Relaxed structures from a DFT study of gaseous GaCl2(OtBu); name: (tert-butoxo)dichlorogallium

They can include metastable forms and fragments. An ion may have rearranged or come apart. Learned potentials proposed many of the starting structures.

The neutral form of GaCl2(OtBu) (4 C, 2 Cl, 1 Ga, 9 H and 1 O atoms, singlet), relaxed in ωB97X-D3(BJ):
17
pbc="F F F"
Ga -0.228 2.413 -0.688
Cl -1.425 4.146 -0.516
Cl 1.551 2.565 -1.839
C -0.014 -0.864 -1.228
C -0.147 -0.303 0.189
C 1.224 -0.15 0.852
C -1.059 -1.191 1.037
O -0.805 0.978 0.141
H 0.422 -1.875 -1.21
H -1.005 -0.923 -1.706
H 0.64 -0.228 -1.845
H 1.112 0.299 1.852
H 1.885 0.491 0.247
H 1.717 -1.127 0.965
H -1.179 -0.761 2.043
H -2.054 -1.266 0.573
H -0.638 -2.204 1.134

The cation of GaCl2(OtBu) (4 C, 2 Cl, 1 Ga, 9 H and 1 O atoms, charge +1, doublet), relaxed in ωB97X-D3(BJ):
17
pbc="F F F"
Ga -1.458 1.835 -1.062
Cl -3.388 1.204 -1.456
Cl -0.089 3.201 -1.805
C -0.045 -0.816 -1.084
C 0.021 -0.208 0.311
C 1.49 0.488 0.533
C -0.194 -1.184 1.47
O -0.771 0.893 0.452
H 0.684 -1.63 -1.198
H -1.05 -1.234 -1.259
H 0.19 -0.068 -1.864
H 1.525 0.957 1.523
H 1.677 1.216 -0.266
H 2.173 -0.372 0.467
H -0.137 -0.667 2.438
H -1.192 -1.637 1.366
H 0.564 -1.978 1.433

The anion of GaCl2(OtBu) (4 C, 2 Cl, 1 Ga, 9 H and 1 O atoms, charge -1, doublet), relaxed in ωB97X-D3(BJ):
17
pbc="F F F"
Ga 2.103 -1.369 1.027
Cl 1.446 -1.553 3.196
Cl 3.319 0.559 0.915
C 0.389 0.739 -1.38
C -0.231 -0.138 -0.28
C -1.58 -0.695 -0.765
C -0.45 0.692 0.993
O 0.599 -1.254 -0.035
H 1.364 1.126 -1.048
H 0.547 0.136 -2.289
H -0.265 1.593 -1.632
H -1.425 -1.315 -1.662
H -2.023 -1.331 0.018
H -2.29 0.115 -1.01
H -0.856 0.055 1.794
H -1.15 1.526 0.807
H 0.503 1.114 1.349
